Relaxed point defects in HfO2Se4W2 (P-3m1)

Each is one defect in a periodic cell, named by the atoms that it adds and removes. Nearby atoms may have rearranged, and its site needn't be the most stable one. Unless it was free, the lattice is the bulk crystal's, which may come from another functional.

O in place of one Hf atom (Hf8O19Se36W18, charge -4), loosely relaxed in r2SCAN+rVV10:
81
Lattice="9.8194 0 0 4.9097 8.5039 0 0 0 17.7529" pbc="T T T"
Hf 3.193 0.066 0.045
Hf 6.626 0.067 0.047
Hf 8.225 2.807 0.021
Hf 11.414 2.808 0.019
Hf 6.529 5.818 0.04
Hf 13.11 5.821 0.043
Hf 4.908 2.901 0.053
O 8.216 4.836 0.9
O 11.427 4.837 0.9
O 9.82 7.561 0.881
O 4.908 4.826 1.029
O 3.268 1.943 1.084
O 6.55 1.943 1.086
O 9.82 2.269 1.107
O 6.951 7.435 1.189
O 12.699 7.444 1.187
Se 1.624 0.942 3.762
Se 4.903 0.935 3.777
Se 8.182 0.946 3.763
Se 3.255 3.79 3.778
Se 6.549 3.79 3.778
Se 9.812 3.791 3.776
Se 4.904 6.627 3.763
Se 8.186 6.613 3.775
Se 11.442 6.615 3.774
W 3.258 1.886 5.451
W 6.538 1.886 5.453
W 9.808 1.89 5.454
W 4.898 4.728 5.452
W 8.178 4.728 5.469
W 11.439 4.729 5.469
W 9.809 7.548 5.47
W 6.54 7.554 5.454
W 13.079 7.557 5.453
Se 1.633 0.948 7.123
Se 8.178 0.95 7.124
Se 4.903 0.951 7.126
Se 3.268 3.784 7.126
Se 6.538 3.784 7.126
Se 9.813 3.78 7.138
Se 4.905 6.618 7.124
Se 8.176 6.618 7.143
Se 11.455 6.621 7.141
Se 3.273 1.855 10.609
Se 6.553 1.854 10.608
Se 9.825 1.866 10.628
Se 4.916 4.698 10.603
Se 8.194 4.701 10.621
Se 11.456 4.701 10.621
Se 6.556 7.536 10.625
Se 9.826 7.527 10.627
Se 13.099 7.537 10.625
W 1.647 0.927 12.3
W 4.918 0.928 12.287
W 8.192 0.928 12.3
W 3.282 3.749 12.275
W 6.557 3.748 12.275
W 9.83 3.758 12.302
W 4.924 6.592 12.291
W 8.189 6.596 12.301
W 11.475 6.596 12.301
Se 4.915 4.672 13.944
Se 3.281 1.869 13.98
Se 6.545 1.868 13.98
Se 9.824 1.863 13.996
Se 8.175 4.695 13.978
Se 11.474 4.695 13.979
Se 6.545 7.538 13.989
Se 9.827 7.539 13.981
Se 13.111 7.536 13.989
O 4.901 5.99 16.307
O 1.89 1.147 16.726
O 7.925 1.151 16.725
O 9.821 3.821 16.72
O 8.142 6.684 16.7
O 11.5 6.687 16.703
O 4.91 1.058 16.882
O 3.29 3.804 16.898
O 6.532 3.806 16.903
O 4.918 7.136 17.269
Hf 9.82 5.733 17.7

O in place of one W atom (Hf9O19Se36W17, charge -2), loosely relaxed in r2SCAN+rVV10:
81
Lattice="9.8194 0 0 4.9097 8.5039 0 0 0 17.7529" pbc="T T T"
Hf 1.915 2.917 0
Hf 6.823 5.752 0
Hf 0.285 0.075 0.076
Hf 3.568 0.078 0.076
Hf 8.453 2.923 0.057
Hf 10.101 5.762 0.095
Hf 6.851 0.092 0.565
O 3.53 2.011 0.927
O 10.133 1.996 0.933
O 5.186 4.812 0.889
O 11.761 4.773 0.927
O 6.791 2.128 1.038
O 8.418 4.818 0.95
O 13.491 7.53 1.035
O 6.82 7.605 0.958
O 10.002 7.589 1.109
Se 7.741 0.66 3.449
Se 4.618 0.814 3.839
Se 9.668 3.772 3.846
Se 3.007 3.601 3.942
Se 6.315 3.707 3.86
Se 4.728 6.476 3.875
Se 7.961 6.482 3.908
Se 11.233 6.479 3.904
Se 1.298 0.837 4.059
W 6.332 1.71 5.422
O 8.278 2.48 5.48
W 9.595 7.468 5.542
W 12.905 7.478 5.461
W 3.048 1.679 5.602
W 4.665 4.603 5.551
W 8.053 4.594 5.579
W 11.187 4.608 5.601
W 6.348 7.413 5.579
Se 8.141 0.902 6.943
Se 4.787 0.835 7.208
Se 3.054 3.63 7.222
Se 6.311 3.643 7.202
Se 4.678 6.519 7.207
Se 7.992 6.494 7.242
Se 11.301 6.58 7.165
Se 1.48 0.789 7.297
Se 9.688 3.856 7.408
Se 3.259 1.888 10.466
Se 6.536 1.885 10.465
Se 9.803 1.887 10.471
Se 4.892 4.724 10.469
Se 8.16 4.718 10.469
Se 11.438 4.726 10.466
Se 6.527 7.556 10.467
Se 9.801 7.558 10.467
Se 13.073 7.561 10.467
W 1.63 0.947 12.142
W 4.903 0.949 12.142
W 8.173 0.949 12.149
W 3.262 3.785 12.144
W 6.535 3.78 12.145
W 9.809 3.786 12.142
W 4.899 6.62 12.144
W 8.172 6.615 12.142
W 11.445 6.62 12.144
Se 3.264 1.89 13.814
Se 6.531 1.887 13.822
Se 9.808 1.89 13.82
Se 4.897 4.727 13.814
Se 8.167 4.724 13.815
Se 11.441 4.727 13.817
Se 6.536 7.558 13.814
Se 9.803 7.561 13.817
Se 13.077 7.558 13.821
O 3.551 3.861 16.784
O 6.838 3.852 16.804
O 5.19 6.721 16.803
O 1.922 0.991 16.855
O 10.069 3.89 16.856
O 8.491 6.713 16.86
O 5.264 0.961 17.036
O 11.709 6.795 17.037
O 8.378 0.977 17.066
Hf 5.191 2.914 17.739
Hf 3.551 5.759 17.719

O in place of one W atom (Hf9O19Se36W17, charge -4), loosely relaxed in r2SCAN+rVV10:
81
Lattice="9.8194 0 0 4.9097 8.5039 0 0 0 17.7529" pbc="T T T"
Hf 7.909 3.048 0.012
Hf 12.82 5.877 0.004
Hf 9.545 0.199 0.135
Hf 11.189 3.055 0.108
Hf 9.54 5.9 0.122
Hf 6.266 0.213 0.255
Hf 2.976 0.229 0.665
O 4.634 4.925 0.885
O 7.875 4.89 0.941
O 9.505 2.136 0.955
O 6.286 2.187 0.961
O 11.227 4.946 0.975
O 12.853 7.688 1.001
O 3.044 2.281 1.059
O 6.15 7.64 1.077
O 9.624 7.687 1.181
Se 2.124 0.698 3.455
Se 8.291 0.873 3.803
Se 5.075 6.429 3.842
Se 5.217 0.815 3.868
Se 3.397 3.689 3.901
Se 6.734 3.665 3.926
Se 8.45 6.387 3.858
Se 11.677 6.51 3.891
Se 10.001 3.503 4.066
O 0.289 0.145 5.448
W 6.811 7.448 5.43
W 3.495 1.702 5.459
W 10.029 7.429 5.539
W 13.268 7.521 5.547
W 6.707 1.793 5.601
W 5.065 4.584 5.555
W 8.337 4.617 5.619
W 11.565 4.647 5.568
Se 1.821 0.905 7.006
Se 5.073 0.818 7.214
Se 3.392 3.62 7.171
Se 5.12 6.485 7.218
Se 8.342 6.55 7.214
Se 11.665 6.535 7.231
Se 6.687 3.681 7.253
Se 9.974 3.74 7.33
Se 8.269 0.874 7.355
Se 3.338 1.844 10.412
Se 6.613 1.834 10.401
Se 9.892 1.841 10.422
Se 4.975 4.683 10.417
Se 8.247 4.68 10.418
Se 11.521 4.674 10.403
Se 6.612 7.515 10.407
Se 9.888 7.512 10.409
Se 13.152 7.523 10.402
W 1.711 0.889 12.101
W 4.983 0.905 12.093
W 8.246 0.901 12.094
W 3.335 3.742 12.096
W 6.614 3.722 12.097
W 9.894 3.744 12.093
W 4.97 6.591 12.094
W 8.247 6.58 12.095
W 11.523 6.566 12.09
Se 3.339 1.848 13.775
Se 6.604 1.838 13.777
Se 9.888 1.843 13.776
Se 4.972 4.686 13.759
Se 8.24 4.681 13.764
Se 11.516 4.681 13.772
Se 6.607 7.508 13.78
Se 9.884 7.515 13.771
Se 13.142 7.516 13.773
O 2.974 3.975 16.81
O 6.28 3.99 16.783
O 4.642 6.856 16.827
O 7.886 1.096 16.937
O 9.579 4.022 16.882
O 11.148 6.869 16.93
O 1.449 1.099 17.136
O 4.582 1.06 17.125
O 7.937 6.929 17.08
Hf 4.631 3.037 17.729
Hf 6.276 5.887 17.75

O in place of one W atom (Hf9O19Se36W17, charge -1, atomic moments summing to 0.7 μB), loosely relaxed in r2SCAN+rVV10:
81
Lattice="9.8194 0 0 4.9097 8.5039 0 0 0 17.7529" pbc="T T T"
Hf 0.222 0.081 0.008
Hf 3.495 0.083 0.025
Hf 1.858 2.919 0.009
Hf 8.402 2.92 -0.001
Hf 10.039 5.756 0.015
Hf 6.771 0.085 0.169
O 3.489 1.984 0.921
O 10.042 1.979 0.91
O 5.129 4.815 0.899
O 8.387 4.811 0.91
O 11.686 4.804 0.913
O 6.763 7.626 0.918
O 13.356 7.603 0.945
O 6.763 2.026 0.951
O 10.007 7.62 0.979
Se 7.899 0.706 3.71
Se 4.74 0.832 3.895
Se 6.376 3.711 3.891
Se 9.729 3.759 3.89
Se 4.774 6.517 3.931
Se 8.034 6.517 3.905
Se 11.298 6.512 3.928
Se 3.093 3.621 3.957
Se 1.39 0.85 4.051
W 6.417 1.732 5.524
O 8.375 2.587 5.523
W 3.118 1.702 5.619
W 4.739 4.619 5.584
W 11.267 4.615 5.607
W 8.094 4.651 5.593
W 6.438 7.439 5.604
W 9.655 7.468 5.582
W 12.933 7.465 5.563
Se 8.102 0.817 7.153
Se 3.12 3.641 7.242
Se 6.387 3.678 7.247
Se 4.762 6.525 7.243
Se 11.318 6.536 7.23
Se 1.525 0.819 7.298
Se 4.823 0.839 7.253
Se 8.051 6.512 7.286
Se 9.741 3.795 7.353
Se 3.249 1.873 10.486
Se 6.525 1.873 10.485
Se 9.795 1.873 10.485
Se 4.884 4.709 10.487
Se 8.155 4.706 10.482
Se 11.433 4.708 10.484
Se 6.52 7.545 10.482
Se 9.793 7.544 10.485
Se 13.066 7.546 10.479
W 1.622 0.935 12.157
W 4.894 0.936 12.158
W 8.165 0.935 12.158
W 3.256 3.769 12.159
W 6.529 3.768 12.156
W 9.802 3.771 12.154
W 4.891 6.607 12.156
W 8.164 6.604 12.155
W 11.439 6.604 12.156
Se 3.255 1.876 13.832
Se 6.524 1.876 13.831
Se 9.799 1.876 13.829
Se 4.888 4.712 13.826
Se 8.16 4.711 13.824
Se 11.434 4.711 13.827
Se 6.525 7.546 13.827
Se 9.797 7.545 13.828
Se 13.07 7.545 13.827
O 1.863 1.02 16.832
O 3.493 3.858 16.809
O 6.764 3.858 16.805
O 10.037 3.871 16.826
O 5.13 6.705 16.801
O 8.414 6.707 16.825
O 5.159 1.004 16.888
O 8.372 1.008 16.882
O 11.665 6.738 16.877
Hf 5.133 2.921 17.745
Hf 3.497 5.754 17.726
Hf 6.767 5.754 17.737

O in place of one W atom (Hf9O19Se36W17, charge -3, atomic moments summing to 0.8 μB), loosely relaxed in r2SCAN+rVV10:
81
Lattice="9.8194 0 0 4.9097 8.5039 0 0 0 17.7529" pbc="T T T"
Hf 9.556 0.19 0.087
Hf 11.199 3.046 0.071
Hf 9.551 5.891 0.091
Hf 6.274 0.201 0.176
Hf 2.986 0.223 0.613
O 9.521 2.119 0.927
O 6.297 2.157 0.936
O 4.641 4.918 0.87
O 7.89 4.884 0.924
O 11.236 4.936 0.946
O 3.048 2.269 1.027
O 6.159 7.64 1.043
O 12.855 7.692 0.961
O 9.642 7.689 1.139
Se 2.108 0.7 3.467
Se 8.277 0.863 3.833
Se 5.174 0.824 3.9
Se 3.406 3.697 3.902
Se 6.758 3.662 3.943
Se 5.075 6.435 3.859
Se 8.44 6.411 3.862
Se 11.671 6.525 3.906
Se 10.014 3.554 4.049
W 6.794 7.453 5.448
O 0.281 0.168 5.487
W 3.45 1.731 5.475
W 6.726 1.768 5.609
W 5.069 4.581 5.566
W 8.366 4.642 5.627
W 11.584 4.653 5.572
W 10.01 7.428 5.556
W 13.265 7.521 5.573
Se 1.787 0.915 7.018
Se 5.051 0.83 7.208
Se 3.395 3.635 7.192
Se 5.115 6.474 7.235
Se 11.651 6.533 7.248
Se 8.333 6.562 7.232
Se 6.71 3.675 7.252
Se 9.969 3.744 7.317
Se 8.226 0.839 7.402
Se 3.331 1.844 10.435
Se 6.606 1.839 10.426
Se 9.885 1.846 10.439
Se 4.971 4.679 10.438
Se 8.243 4.681 10.432
Se 11.515 4.677 10.428
Se 6.608 7.522 10.434
Se 9.88 7.514 10.431
Se 13.154 7.52 10.43
W 1.704 0.905 12.123
W 4.975 0.909 12.115
W 8.243 0.908 12.114
W 3.333 3.739 12.116
W 6.61 3.734 12.117
W 9.885 3.746 12.113
W 4.973 6.583 12.114
W 8.245 6.577 12.114
W 11.522 6.573 12.11
Se 3.335 1.848 13.796
Se 6.6 1.845 13.791
Se 9.879 1.849 13.792
Se 4.965 4.685 13.779
Se 8.239 4.683 13.785
Se 11.51 4.683 13.786
Se 6.605 7.515 13.794
Se 9.878 7.515 13.785
Se 13.145 7.519 13.785
O 2.99 3.967 16.783
O 6.291 3.98 16.77
O 4.655 6.84 16.798
O 7.901 1.097 16.89
O 9.584 4.012 16.853
O 11.159 6.85 16.884
O 7.945 6.915 17.046
O 1.46 1.092 17.087
O 4.586 1.061 17.073
Hf 4.642 3.031 17.712
Hf 6.286 5.877 17.736
Hf 12.83 5.869 17.735
Hf 7.92 3.038 17.751

O in place of one W atom (Hf9O19Se36W17, charge +1, atomic moments summing to 0.8 μB), relaxed in r2SCAN+rVV10:
81
Lattice="9.8194 0 0 4.9097 8.5039 0 0 0 17.7529" pbc="T T T"
Hf 3.271 0 0.01
Hf 6.544 -0.001 0.011
Hf 9.817 -0.001 0.016
Hf 4.907 2.834 0.012
Hf 8.18 2.834 0.015
Hf 11.454 2.835 0.017
Hf 6.543 5.668 0.007
Hf 9.817 5.669 0.009
Hf 13.09 5.669 0.011
O 3.273 1.888 0.953
O 6.542 1.889 0.953
O 9.817 1.89 0.96
O 4.907 4.724 0.951
O 8.179 4.726 0.951
O 11.454 4.726 0.952
O 6.545 7.556 0.952
O 9.817 7.558 0.951
O 13.089 7.556 0.954
Se 1.71 0.871 3.934
Se 4.915 0.926 3.93
Se 8.162 0.928 3.918
Se 6.527 3.782 3.945
Se 9.797 3.878 3.931
Se 4.906 6.586 3.945
Se 8.208 6.626 3.871
Se 11.449 6.62 3.925
Se 3.221 3.746 3.996
O 9.844 1.911 4.318
W 6.552 1.889 5.611
W 4.889 4.704 5.622
W 8.137 4.794 5.606
W 6.584 7.476 5.605
W 9.816 7.55 5.624
W 13.1 7.552 5.608
W 3.287 1.827 5.655
W 11.415 4.765 5.655
Se 8.333 1.025 7.142
Se 1.621 0.924 7.222
Se 9.799 3.784 7.226
Se 4.953 0.928 7.309
Se 3.238 3.758 7.296
Se 6.56 3.779 7.285
Se 4.916 6.613 7.286
Se 11.469 6.653 7.314
Se 8.201 6.623 7.352
Se 3.271 1.882 10.496
Se 6.548 1.884 10.496
Se 9.819 1.883 10.498
Se 4.907 4.719 10.498
Se 8.183 4.715 10.496
Se 11.453 4.716 10.494
Se 6.544 7.555 10.496
Se 9.82 7.555 10.5
Se 13.092 7.556 10.494
W 1.643 0.943 12.167
W 4.915 0.946 12.167
W 8.188 0.945 12.167
W 3.277 3.777 12.165
W 6.551 3.778 12.167
W 9.825 3.778 12.166
W 4.913 6.614 12.165
W 8.187 6.611 12.164
W 11.462 6.611 12.165
Se 3.272 1.884 13.838
Se 6.545 1.885 13.839
Se 9.819 1.882 13.836
Se 4.908 4.718 13.835
Se 8.182 4.718 13.837
Se 11.455 4.717 13.836
Se 6.546 7.551 13.835
Se 9.819 7.552 13.835
Se 13.091 7.552 13.835
O 4.908 0.944 16.847
O 3.27 3.779 16.848
O 6.545 3.778 16.847
O 4.907 6.616 16.847
O 8.182 6.615 16.845
O 11.454 6.615 16.846
O 1.633 0.946 16.851
O 8.182 0.945 16.851
O 9.818 3.777 16.85

Se in place of one Hf atom (Hf8O18Se37W18, charge -2), relaxed in r2SCAN+rVV10:
81
Lattice="9.8194 0 0 4.9097 8.5039 0 0 0 17.7529" pbc="T T T"
Hf 9.82 5.668 0.024
Hf 4.913 2.833 0.154
O 8.193 4.731 0.878
O 11.445 4.732 0.884
O 9.82 7.54 0.897
O 3.261 1.879 1.02
O 6.562 1.879 1.025
O 9.828 2.06 1.021
O 4.911 4.741 1.015
O 6.639 7.49 1.011
O 12.993 7.476 1.014
Se 4.912 8.488 1.082
Se 1.648 0.95 3.887
Se 4.908 0.945 3.885
Se 8.17 0.947 3.885
Se 3.274 3.777 3.885
Se 6.543 3.776 3.884
Se 9.818 3.783 3.878
Se 4.906 6.6 3.885
Se 8.186 6.608 3.879
Se 11.448 6.608 3.881
W 9.812 1.883 5.549
W 6.54 7.552 5.549
W 13.087 7.552 5.55
W 3.27 1.886 5.567
W 6.536 1.885 5.565
W 4.904 4.713 5.567
W 8.176 4.716 5.557
W 11.447 4.715 5.557
W 9.811 7.553 5.557
Se 1.632 0.941 7.229
Se 4.91 0.94 7.238
Se 8.185 0.941 7.228
Se 3.27 3.78 7.237
Se 6.548 3.778 7.235
Se 9.818 3.776 7.229
Se 4.909 6.616 7.228
Se 8.18 6.611 7.229
Se 11.455 6.612 7.227
Se 6.549 1.887 10.55
Se 4.911 4.723 10.549
Se 3.272 1.886 10.55
Se 9.821 1.887 10.557
Se 8.186 4.724 10.554
Se 11.454 4.724 10.554
Se 6.545 7.557 10.557
Se 9.82 7.555 10.554
Se 13.095 7.558 10.557
W 1.643 0.948 12.231
W 8.188 0.949 12.232
W 4.917 0.95 12.22
W 3.281 3.781 12.22
W 6.551 3.781 12.22
W 9.826 3.78 12.23
W 4.916 6.615 12.231
W 8.187 6.619 12.229
W 11.465 6.619 12.23
Se 3.28 1.892 13.898
Se 6.541 1.893 13.899
Se 9.821 1.885 13.91
Se 4.911 4.713 13.896
Se 8.181 4.722 13.9
Se 11.459 4.722 13.9
Se 6.543 7.559 13.909
Se 9.82 7.561 13.9
Se 13.098 7.559 13.909
O 4.91 6.269 16.647
O 1.92 1.104 16.669
O 7.896 1.106 16.671
O 4.913 0.993 16.85
O 3.326 3.747 16.844
O 6.499 3.747 16.847
O 9.822 3.764 16.757
O 8.166 6.63 16.77
O 11.472 6.627 16.765
Hf 3.25 0.032 17.668
Hf 6.576 0.026 17.676
Hf 1.644 2.795 17.668
Hf 8.182 2.791 17.674
Hf 3.312 5.67 17.655
Hf 6.505 5.67 17.654

Se in place of one Hf atom (Hf8O18Se37W18, charge -1, atomic moments summing to 0.8 μB), loosely relaxed in r2SCAN+rVV10:
81
Lattice="9.8194 0 0 4.9097 8.5039 0 0 0 17.7529" pbc="T T T"
Hf 9.816 5.666 0.073
Hf 4.909 2.832 0.189
O 8.18 4.722 0.894
O 11.452 4.722 0.893
O 9.816 7.554 0.898
O 3.254 1.874 1.012
O 6.563 1.875 1.019
O 9.831 1.924 0.993
O 4.909 4.744 1.014
O 13.063 7.528 0.992
O 6.552 7.555 0.985
Se 4.908 8.498 1.268
Se 4.911 0.949 3.902
Se 1.655 0.955 3.921
Se 8.168 0.954 3.918
Se 3.278 3.778 3.902
Se 6.544 3.778 3.9
Se 9.822 3.783 3.895
Se 4.91 6.597 3.917
Se 8.187 6.614 3.895
Se 11.454 6.612 3.895
W 3.278 1.891 5.585
W 6.534 1.891 5.584
W 9.815 1.889 5.574
W 4.907 4.71 5.583
W 8.177 4.719 5.57
W 11.453 4.718 5.572
W 6.545 7.553 5.574
W 9.815 7.556 5.572
W 13.086 7.552 5.573
Se 1.638 0.945 7.247
Se 8.185 0.944 7.247
Se 9.82 3.782 7.244
Se 4.911 6.615 7.247
Se 8.185 6.612 7.244
Se 11.455 6.613 7.244
Se 4.912 0.942 7.255
Se 3.273 3.782 7.255
Se 6.551 3.782 7.254
Se 3.272 1.886 10.525
Se 6.549 1.886 10.525
Se 9.821 1.886 10.531
Se 4.911 4.723 10.526
Se 8.186 4.722 10.533
Se 11.454 4.723 10.533
Se 6.546 7.556 10.532
Se 9.82 7.553 10.532
Se 13.094 7.556 10.532
W 1.644 0.947 12.203
W 4.916 0.949 12.194
W 8.189 0.947 12.203
W 3.282 3.78 12.194
W 6.551 3.78 12.195
W 9.826 3.778 12.204
W 4.916 6.614 12.204
W 8.187 6.617 12.204
W 11.465 6.618 12.205
Se 3.28 1.89 13.867
Se 6.541 1.89 13.868
Se 9.82 1.882 13.878
Se 4.911 4.714 13.868
Se 8.181 4.72 13.873
Se 11.46 4.72 13.873
Se 6.543 7.558 13.879
Se 9.82 7.559 13.873
Se 13.098 7.558 13.878
O 1.908 1.1 16.662
O 7.909 1.098 16.673
O 4.907 6.286 16.658
O 4.912 1.004 16.847
O 3.33 3.745 16.847
O 6.493 3.744 16.849
O 9.817 3.746 16.805
O 8.151 6.63 16.81
O 11.477 6.627 16.802
Hf 3.259 0.045 17.635
Hf 6.562 0.036 17.648
Hf 1.664 2.797 17.638
Hf 8.155 2.793 17.649
Hf 3.314 5.659 17.639
Hf 6.495 5.655 17.638

Se in place of one W atom (Hf9O18Se37W17, charge -2), loosely relaxed in r2SCAN+rVV10:
81
Lattice="9.8194 0 0 4.9097 8.5039 0 0 0 17.7529" pbc="T T T"
Hf 4.907 2.827 0.002
Hf 3.273 5.66 0.004
Hf 4.907 8.492 0.006
Hf 9.815 5.662 0.075
Hf 11.453 8.495 0.108
Hf 8.174 8.497 0.154
O 3.269 1.93 0.938
O 6.553 1.917 0.93
O 9.81 1.888 0.885
O 4.91 4.715 0.906
O 8.155 4.694 0.916
O 11.474 4.698 0.924
O 6.502 7.518 0.937
O 13.119 7.535 0.94
O 9.821 7.536 1.007
Se 4.915 0.927 3.84
Se 9.904 3.956 3.802
Se 11.472 6.665 3.826
Se 8.131 0.849 3.861
Se 1.692 0.893 3.885
Se 3.27 3.744 3.929
Se 6.585 3.761 3.909
Se 4.948 6.564 3.901
Se 8.186 6.633 3.917
W 3.339 1.816 5.57
W 6.458 1.825 5.572
Se 9.277 2.279 5.569
W 4.928 4.681 5.575
W 8.248 4.761 5.573
W 11.503 4.86 5.569
W 13.084 7.434 5.573
W 6.545 7.535 5.574
W 9.855 7.577 5.569
Se 1.681 0.903 7.249
Se 3.268 3.741 7.214
Se 6.586 3.757 7.239
Se 4.948 6.566 7.247
Se 8.191 6.631 7.231
Se 4.913 0.922 7.299
Se 8.135 0.852 7.28
Se 9.908 3.949 7.334
Se 11.47 6.661 7.317
Se 3.277 1.882 10.474
Se 6.554 1.886 10.482
Se 9.828 1.884 10.481
Se 4.919 4.717 10.475
Se 8.183 4.719 10.483
Se 11.467 4.718 10.483
Se 6.553 7.551 10.473
Se 9.825 7.557 10.481
Se 13.104 7.555 10.483
W 1.651 0.939 12.153
W 4.92 0.944 12.156
W 8.195 0.946 12.158
W 3.289 3.775 12.156
W 6.555 3.776 12.16
W 9.831 3.782 12.155
W 4.925 6.61 12.157
W 8.193 6.615 12.157
W 11.467 6.613 12.155
Se 3.279 1.882 13.829
Se 6.55 1.882 13.832
Se 9.829 1.885 13.826
Se 4.915 4.718 13.829
Se 8.188 4.719 13.83
Se 11.466 4.719 13.825
Se 6.553 7.551 13.829
Se 9.827 7.554 13.831
Se 13.097 7.553 13.825
O 8.153 0.913 16.846
O 3.275 3.775 16.808
O 6.537 3.769 16.799
O 9.82 3.799 16.831
O 4.9 6.605 16.808
O 1.665 0.915 16.866
O 4.9 0.904 16.908
O 8.2 6.633 16.891
O 11.437 6.624 16.882
Hf 1.637 2.828 17.748
Hf 8.177 2.826 17.73
Hf 6.542 5.66 17.748

Se in place of one W atom (Hf9O18Se37W17, charge -1, atomic moments summing to 0.8 μB), relaxed in r2SCAN+rVV10:
81
Lattice="9.8194 0 0 4.9097 8.5039 0 0 0 17.7529" pbc="T T T"
Hf 1.635 2.827 0.001
Hf 9.815 5.662 0.03
Hf 4.907 8.494 0.004
Hf 11.452 8.496 0.04
Hf 8.177 8.497 0.087
O 3.275 1.911 0.929
O 6.547 1.901 0.914
O 9.808 1.888 0.899
O 4.908 4.715 0.904
O 8.165 4.704 0.91
O 11.464 4.71 0.922
O 6.521 7.529 0.929
O 13.101 7.541 0.927
O 9.823 7.543 0.967
Se 8.106 0.833 3.844
Se 9.894 3.937 3.818
Se 11.46 6.636 3.84
Se 1.687 0.897 3.914
Se 4.915 0.929 3.864
Se 3.286 3.751 3.917
Se 6.582 3.765 3.908
Se 4.949 6.591 3.917
Se 8.201 6.621 3.909
W 3.325 1.84 5.575
W 6.48 1.835 5.574
Se 9.243 2.264 5.564
W 4.926 4.69 5.574
W 8.233 4.759 5.575
W 11.512 4.818 5.573
W 13.059 7.445 5.574
W 6.589 7.548 5.576
W 9.849 7.564 5.574
Se 1.683 0.902 7.233
Se 3.284 3.751 7.229
Se 6.582 3.764 7.241
Se 4.948 6.592 7.234
Se 8.204 6.62 7.242
Se 8.115 0.838 7.3
Se 4.916 0.925 7.286
Se 9.896 3.927 7.325
Se 11.462 6.635 7.308
Se 3.28 1.885 10.495
Se 6.553 1.888 10.499
Se 9.829 1.885 10.494
Se 4.921 4.72 10.496
Se 8.191 4.719 10.498
Se 11.467 4.719 10.498
Se 6.556 7.554 10.491
Se 9.827 7.555 10.498
Se 13.104 7.555 10.498
W 1.651 0.943 12.166
W 4.921 0.946 12.17
W 8.197 0.946 12.17
W 3.289 3.778 12.171
W 6.56 3.78 12.172
W 9.835 3.78 12.169
W 4.927 6.614 12.169
W 8.196 6.615 12.169
W 11.471 6.615 12.169
Se 3.279 1.883 13.841
Se 6.553 1.884 13.842
Se 9.83 1.884 13.839
Se 4.917 4.721 13.841
Se 8.192 4.72 13.84
Se 11.464 4.72 13.84
Se 6.555 7.555 13.839
Se 9.828 7.555 13.84
Se 13.103 7.554 13.838
O 8.168 0.923 16.828
O 3.268 3.773 16.81
O 6.54 3.772 16.8
O 9.822 3.787 16.824
O 4.903 6.609 16.811
O 11.443 6.615 16.845
O 1.652 0.925 16.851
O 4.898 0.916 16.861
O 8.192 6.625 16.857
Hf 4.906 2.828 17.74
Hf 8.178 2.827 17.732
Hf 3.272 5.661 17.748
Hf 6.542 5.661 17.74

Se in place of one W atom (Hf9O18Se37W17, charge +1, atomic moments summing to 0.9 μB), loosely relaxed in r2SCAN+rVV10:
81
Lattice="9.8194 0 0 4.9097 8.5039 0 0 0 17.7529" pbc="T T T"
Hf 8.182 2.832 0.011
Hf 6.545 5.667 0
Hf 4.908 8.503 0.01
Hf 11.457 8.503 0.016
O 3.271 1.89 0.931
O 6.539 1.892 0.939
O 9.825 1.891 0.937
O 4.908 4.722 0.935
O 8.183 4.726 0.942
O 11.456 4.721 0.931
O 6.549 7.556 0.942
O 9.815 7.555 0.941
O 13.093 7.55 0.94
Se 8.218 6.635 3.845
Se 1.731 0.793 3.859
Se 4.889 0.926 3.882
Se 3.259 3.767 3.908
Se 6.55 3.762 3.936
Se 9.749 3.947 3.853
Se 11.451 6.627 3.899
Se 8.12 0.916 3.968
Se 4.888 6.622 3.958
W 6.481 1.824 5.574
W 3.317 1.856 5.589
Se 10.422 2.237 5.552
W 4.892 4.703 5.591
W 8.133 4.845 5.589
W 11.449 4.763 5.586
W 6.623 7.447 5.591
W 13.013 7.524 5.633
W 9.802 7.551 5.59
Se 6.555 3.749 7.231
Se 1.721 0.813 7.303
Se 4.908 0.927 7.294
Se 8.123 0.88 7.26
Se 3.254 3.762 7.271
Se 9.735 3.909 7.301
Se 4.903 6.609 7.254
Se 8.212 6.634 7.337
Se 11.423 6.588 7.297
Se 3.263 1.882 10.482
Se 6.538 1.881 10.479
Se 9.808 1.879 10.478
Se 4.902 4.717 10.481
Se 8.17 4.714 10.48
Se 11.445 4.713 10.481
Se 6.534 7.553 10.482
Se 9.808 7.551 10.485
Se 13.077 7.55 10.476
W 8.177 0.94 12.147
W 3.269 3.775 12.149
W 9.814 3.775 12.149
W 4.903 6.613 12.149
W 8.176 6.609 12.15
W 11.451 6.609 12.15
W 1.633 0.943 12.151
W 4.907 0.943 12.151
W 6.542 3.774 12.15
Se 3.265 1.883 13.821
Se 6.537 1.881 13.821
Se 9.808 1.88 13.818
Se 4.9 4.717 13.818
Se 8.17 4.714 13.819
Se 11.446 4.713 13.82
Se 9.808 7.55 13.82
Se 13.08 7.55 13.819
Se 6.535 7.551 13.819
O 1.635 0.939 16.831
O 4.913 0.94 16.834
O 8.182 0.943 16.844
O 3.274 3.779 16.825
O 6.55 3.779 16.834
O 9.814 3.779 16.831
O 4.912 6.616 16.834
O 8.182 6.613 16.831
O 11.455 6.617 16.834
Hf 1.636 2.833 17.744
Hf 4.909 2.834 17.748
Hf 3.273 5.668 17.749
Hf 9.82 5.668 17.747
Hf 8.183 8.503 17.747
